Relaxed surfaces of TlRb3At4 (R-3m)

Miller indices refer to the conventional cell with roughly a = 5.2 Å, c = 51.2 Å. A slab's termination, or an adsorbate's site, needn't be the most stable one. Unless it was free, the lattice is the bulk crystal's, which may come from another functional.

A (01-18) slab (12 At, 9 Rb and 3 Tl atoms), relaxed in r2SCAN+rVV10:
24
Lattice="5.2093 0 0 0 20.8421 0 0 0 23.4847" pbc="T T F"
At 0 5.249 7.936
Rb 2.605 2.576 7.987
Rb 2.605 7.903 8.043
At 0 20.757 7.991
At 0 15.418 8.135
Rb 2.605 18.088 8.073
At 0 10.521 8.204
Tl 2.605 12.976 8.293
Rb 0 0.005 11.742
At 2.605 2.656 11.696
Rb 0 5.298 11.665
Tl 0 10.426 11.742
At 2.605 12.89 11.709
At 2.605 7.961 11.776
Rb 0 15.553 11.82
At 2.605 18.196 11.789
Tl 2.605 7.875 15.192
At 0 5.433 15.35
At 0 10.33 15.28
Rb 2.605 2.764 15.412
Rb 2.605 12.949 15.442
At 0 0.095 15.494
At 0 15.603 15.549
Rb 2.605 18.275 15.498

A (01-15) slab (24 At, 18 Rb and 6 Tl atoms), relaxed in r2SCAN+rVV10 with the first 18 atoms held:
48
Lattice="10.4187 0 0 2.6047 18.6064 0 0 0 28.2799" pbc="T T F"
Tl 5.209 16.783 12.077
Tl 10.419 16.783 12.077
At 2.605 14.401 12.668
At 7.814 14.401 12.668
Rb 5.209 11.795 13.161
Rb 10.419 11.795 13.161
At 2.605 9.183 13.651
At 7.814 9.183 13.651
Rb 5.209 6.569 14.14
Rb 10.419 6.569 14.14
At 2.605 3.954 14.629
At 7.814 3.954 14.629
Rb 5.209 1.342 15.119
Rb 10.419 1.342 15.119
At 5.209 17.342 15.612
At 10.419 17.342 15.612
Tl 2.605 14.96 16.203
Tl 7.814 14.96 16.203
Tl 2.602 18.246 8.219
At 5.09 16.177 8.615
At 10.54 16.169 8.611
Rb 7.809 13.682 9.04
Rb 2.611 13.517 9.071
At 5.255 10.989 9.491
At 10.374 11.006 9.501
Rb 2.589 8.434 10.014
Rb 7.83 8.395 10.022
At 5.198 5.836 10.461
At 10.428 5.762 10.463
Rb 2.669 3.21 10.998
Rb 7.748 3.217 10.995
At 5.209 0.56 11.506
At 10.417 0.64 11.458
At 10.421 12.497 16.822
At 5.21 12.577 16.773
Rb 2.671 9.92 17.285
Rb 7.75 9.927 17.282
At 5.22 7.301 17.819
At 10.409 7.375 17.816
Rb 2.589 4.742 18.258
Rb 7.83 4.703 18.266
At 5.164 2.148 18.789
At 10.463 2.131 18.779
Rb 5.214 18.061 19.239
Rb 10.412 18.226 19.209
At 2.483 15.575 19.669
At 7.934 15.567 19.665
Tl 10.422 13.497 20.061

A (0 1 -1 11) slab (32 At, 24 Rb and 8 Tl atoms), relaxed in r2SCAN+rVV10:
64
Lattice="10.4187 0 0 2.6047 23.7338 0 0 0 28.8405" pbc="T T F"
Tl 10.412 0.245 8.207
At 2.455 2.402 8.357
At 7.956 2.406 8.367
Rb 5.204 4.935 8.691
Rb 10.418 5.1 8.754
At 2.644 7.677 9.046
At 7.768 7.674 9.024
Rb 5.211 10.305 9.479
Rb 10.411 10.272 9.461
At 2.593 12.936 9.814
At 7.821 12.932 9.914
Rb 5.198 15.517 10.379
Rb 10.427 15.526 10.386
At 2.607 18.1 10.927
At 7.809 18.068 10.95
Tl 5.277 20.479 11.393
Tl 10.35 20.477 11.388
At 2.601 22.969 11.509
At 7.816 22.872 11.697
Rb 2.646 1.841 11.984
Rb 7.771 1.844 11.994
At 5.206 4.501 12.385
At 10.42 4.466 12.421
Rb 2.599 7.12 12.743
Rb 7.818 7.121 12.723
At 5.209 9.761 13.148
At 10.417 9.763 13.134
Rb 2.604 12.38 13.496
Rb 7.814 12.353 13.596
At 5.221 14.994 14.083
At 10.406 14.995 14.089
Tl 2.606 17.448 14.391
Tl 7.813 17.442 14.45
At 5.197 19.896 14.757
At 10.431 19.895 14.752
Rb 2.605 22.537 15.244
Rb 7.815 22.51 15.344
At 2.605 1.395 15.692
At 7.816 1.394 15.706
Rb 5.215 4.036 16.097
Rb 10.415 4.036 16.118
At 7.813 6.691 16.42
At 2.608 6.656 16.456
Rb 10.461 9.313 16.847
Rb 5.168 9.316 16.856
At 2.603 12.018 17.144
At 7.818 11.922 17.331
Tl 5.142 14.411 17.448
Tl 10.488 14.413 17.452
At 2.61 16.823 17.89
At 7.812 16.79 17.914
Rb 5.221 19.373 18.461
Rb 10.41 19.365 18.455
At 2.597 21.959 18.927
At 7.825 21.954 19.026
Rb 2.603 0.851 19.361
Rb 7.821 0.884 19.38
At 5.17 3.48 19.794
At 10.464 3.483 19.816
Rb 7.815 6.057 20.087
Rb 2.61 6.221 20.149
At 5.359 8.754 20.483
At 10.276 8.751 20.474
Tl 7.82 10.912 20.634

A (12-38) slab (28 At, 21 Rb and 7 Tl atoms), relaxed in r2SCAN+rVV10:
56
Lattice="13.7826 0 0 3.9379 17.6164 0 0 0 25.8812" pbc="T T F"
At 3.925 5.168 7.885
At 11.827 9.739 7.893
Rb 14.718 7.386 7.96
Rb 8.854 12.004 8.031
At 9.809 0.665 8.133
Rb 6.855 2.9 8.072
At 5.899 14.304 8.155
Tl 16.654 16.209 8.353
Rb 1.984 2.52 9.546
At 12.793 4.792 9.616
At 6.894 9.309 9.572
At 4.966 0.253 9.694
Rb 9.917 7.157 9.676
Rb 4.006 11.604 9.683
At 14.818 13.805 9.727
Tl 11.876 15.942 9.789
Rb 4.91 6.596 11.166
At 15.747 8.875 11.189
Rb 12.755 11.095 11.204
Rb 10.858 2.155 11.304
At 7.925 4.43 11.28
At 9.807 13.332 11.313
Tl 6.944 15.404 11.262
At 3.945 17.483 11.322
At 2.934 3.894 12.866
Rb 13.783 6.167 12.941
Rb 7.844 10.627 12.93
Tl 15.752 14.976 12.941
At 12.812 17.016 12.868
Rb 5.938 1.708 12.951
At 10.848 8.44 13.015
At 4.909 12.935 13.014
At 5.858 7.904 14.601
Rb 2.925 10.18 14.578
At 13.775 12.468 14.559
Tl 10.777 14.547 14.619
At 7.914 16.619 14.568
Rb 1.027 1.24 14.677
At 11.818 3.46 14.692
Rb 8.872 5.739 14.715
Tl 5.844 14.009 16.092
Rb 9.777 0.731 16.199
Rb 3.866 5.178 16.205
At 8.817 12.082 16.188
At 16.685 16.146 16.154
At 6.889 3.026 16.309
At 14.772 7.542 16.265
Rb 11.799 9.814 16.335
Tl 14.849 13.742 17.528
At 3.973 11.67 17.749
At 11.821 15.647 17.726
Rb 6.928 9.434 17.809
Rb 4.929 0.331 17.85
Rb 12.847 4.948 17.921
At 1.956 2.596 17.988
At 9.858 7.167 17.996

A (0001) slab (8 At, 6 Rb and 2 Tl atoms), relaxed in r2SCAN+rVV10:
16
Lattice="5.2093 0 0 0 9.0228 0 0 0 32.9194" pbc="T T F"
Tl 0 8.894 8.234
At 2.605 1.369 9.834
At 0 6.143 9.898
Rb 0 3.054 11.993
Rb 2.605 7.486 12.125
At 0 0.04 14.258
At 2.605 4.477 14.263
Rb 2.605 1.504 16.46
Rb 0 6.015 16.46
At 0 2.967 18.662
At 2.605 7.554 18.657
Rb 2.605 4.544 20.794
Rb 0 8.977 20.927
At 0 5.887 23.022
At 2.605 1.638 23.085
Tl 0 3.137 24.686

A (01-12) slab (12 At, 9 Rb and 3 Tl atoms), relaxed in r2SCAN+rVV10:
24
Lattice="5.2093 0 0 0 17.2831 0 0 0 31.3837" pbc="T T F"
At 0 14.229 8.266
Rb 2.605 11.803 8.946
At 0 9.37 10.066
Rb 2.605 6.989 11.183
Tl 0 15.524 11.175
At 0 4.599 12.345
At 2.605 13.583 12.342
Rb 0 11.061 13.351
Rb 2.605 2.269 13.542
At 2.605 8.68 14.515
At 0 17.157 14.697
Rb 0 6.286 15.692
Tl 2.605 14.928 15.692
At 0 12.699 16.687
At 2.605 3.893 16.869
Rb 2.605 10.304 17.842
Rb 0 1.512 18.032
At 0 7.974 19.039
At 2.605 16.272 19.042
Rb 2.605 5.584 20.201
Tl 0 14.332 20.208
At 0 3.203 21.318
Rb 2.605 0.77 22.437
At 0 15.627 23.118

A (11-20) slab (16 At, 12 Rb and 4 Tl atoms), relaxed in r2SCAN+rVV10:
32
Lattice="9.0228 0 0 3.0076 17.0194 0 0 0 23.714" pbc="T T F"
At 9.021 6.329 7.889
At 3.01 10.691 7.889
At 6.024 1.936 7.986
Rb 2.962 4.085 7.975
Rb 6.015 8.51 8.01
Rb 9.068 12.934 7.975
At 6.006 15.084 7.986
Tl 0 0 8.296
Tl 4.511 0 10.352
Rb 7.53 4.167 10.471
At 4.496 6.307 10.526
Rb 1.504 8.51 10.464
At 7.535 10.712 10.526
Rb 4.5 12.852 10.471
At 1.494 1.958 10.577
At 10.536 15.062 10.577
At 6.005 1.958 13.137
At 6.025 15.062 13.137
Rb 3.019 4.167 13.243
At 9.007 6.307 13.188
At 3.023 10.712 13.188
Rb 9.012 12.852 13.243
Rb 6.015 8.51 13.25
Tl 0 0 13.362
Tl 4.511 0 15.418
At 1.513 1.936 15.728
Rb 7.474 4.085 15.739
Rb 1.504 8.51 15.704
Rb 4.557 12.934 15.739
At 10.517 15.084 15.728
At 4.509 6.329 15.825
At 7.521 10.691 15.825

A (11-23) slab (32 At, 24 Rb and 8 Tl atoms), relaxed in r2SCAN+rVV10:
64
Lattice="17.2831 0 0 1.5702 17.9772 0 0 0 26.1988" pbc="T T F"
Tl 0.105 0.335 8.271
At 2.96 12.192 8.251
At 2.137 2.926 8.408
Rb 4.572 5.765 8.629
Rb 5.421 14.799 8.625
At 7.07 8.435 8.816
At 7.917 17.489 8.861
Rb 9.388 11.246 9.304
Rb 8.741 2.244 9.382
At 11.104 5.05 9.536
At 11.848 13.963 9.576
Rb 13.519 7.776 9.962
At 14.999 1.577 10.145
Rb 14.275 16.612 10.139
At 15.876 10.548 10.276
Tl 18.008 13.294 10.378
Tl 17.283 4.453 10.648
At 2.898 16.437 10.768
At 2.107 7.199 10.869
Rb 4.502 10.145 10.861
Rb 3.923 1.139 11.088
At 6.248 3.999 11.445
At 6.963 12.98 11.448
Rb 8.662 6.801 11.714
Rb 9.452 15.749 11.762
At 11.078 9.587 12.11
At 10.342 0.543 12.234
Rb 12.676 3.426 12.43
Rb 13.531 12.366 12.458
At 15.072 6.247 12.939
Tl 17.331 9.083 12.983
At 2.157 11.939 13.148
At 15.911 15.164 13.051
Tl 16.45 0.043 13.215
At 1.426 2.878 13.26
Rb 4.537 14.737 13.741
Rb 3.822 5.7 13.769
At 6.156 8.583 13.964
At 6.99 17.516 14.089
Rb 8.616 11.354 14.437
Rb 7.836 2.324 14.485
At 10.25 5.127 14.754
At 11.105 14.123 14.75
Rb 12.575 7.987 15.111
At 14.391 1.927 15.33
Rb 13.566 16.958 15.338
At 15.17 10.666 15.431
Tl 16.499 4.672 15.551
Tl 17.343 13.809 15.821
At 2.192 16.555 15.922
At 1.499 7.549 16.054
Rb 3.793 10.491 16.06
Rb 2.979 1.35 16.236
At 6.22 13.14 16.623
At 5.394 4.076 16.663
Rb 7.757 6.881 16.817
Rb 8.68 15.857 16.895
At 10.152 9.614 17.337
At 9.428 0.691 17.383
Rb 11.926 3.36 17.57
Rb 12.647 12.304 17.573
At 14.361 6.199 17.791
Tl 16.393 8.791 17.928
At 15.108 14.911 17.948

A (1 0 -1 16) slab (16 At, 12 Rb and 4 Tl atoms), relaxed in r2SCAN+rVV10:
32
Lattice="5.2093 0 0 0 29.4718 0 0 0 24.0224" pbc="T T F"
At 0 11.105 7.949
At 0 3.658 8.025
Rb 0 7.375 8.08
At 0 18.596 8.109
Rb 0 14.838 8.162
At 0 25.716 8.316
Rb 0 29.421 8.257
Tl 0 22.122 8.375
Rb 2.605 3.613 10.619
Rb 2.605 11.059 10.552
At 2.605 22.204 10.622
Tl 2.605 25.851 10.618
At 2.605 7.334 10.654
At 2.605 14.771 10.738
Rb 2.605 18.485 10.66
At 2.605 29.387 10.798
At 0 25.887 13.224
At 0 11.031 13.284
At 0 3.598 13.4
Rb 0 7.317 13.362
At 0 18.468 13.368
Rb 0 22.189 13.403
Tl 0 29.422 13.405
Rb 0 14.743 13.47
Tl 2.605 3.68 15.647
At 2.605 0.086 15.706
Rb 2.605 25.853 15.766
At 2.605 7.206 15.914
Rb 2.605 10.964 15.86
Rb 2.605 18.427 15.943
At 2.605 22.144 15.997
At 2.605 14.697 16.073
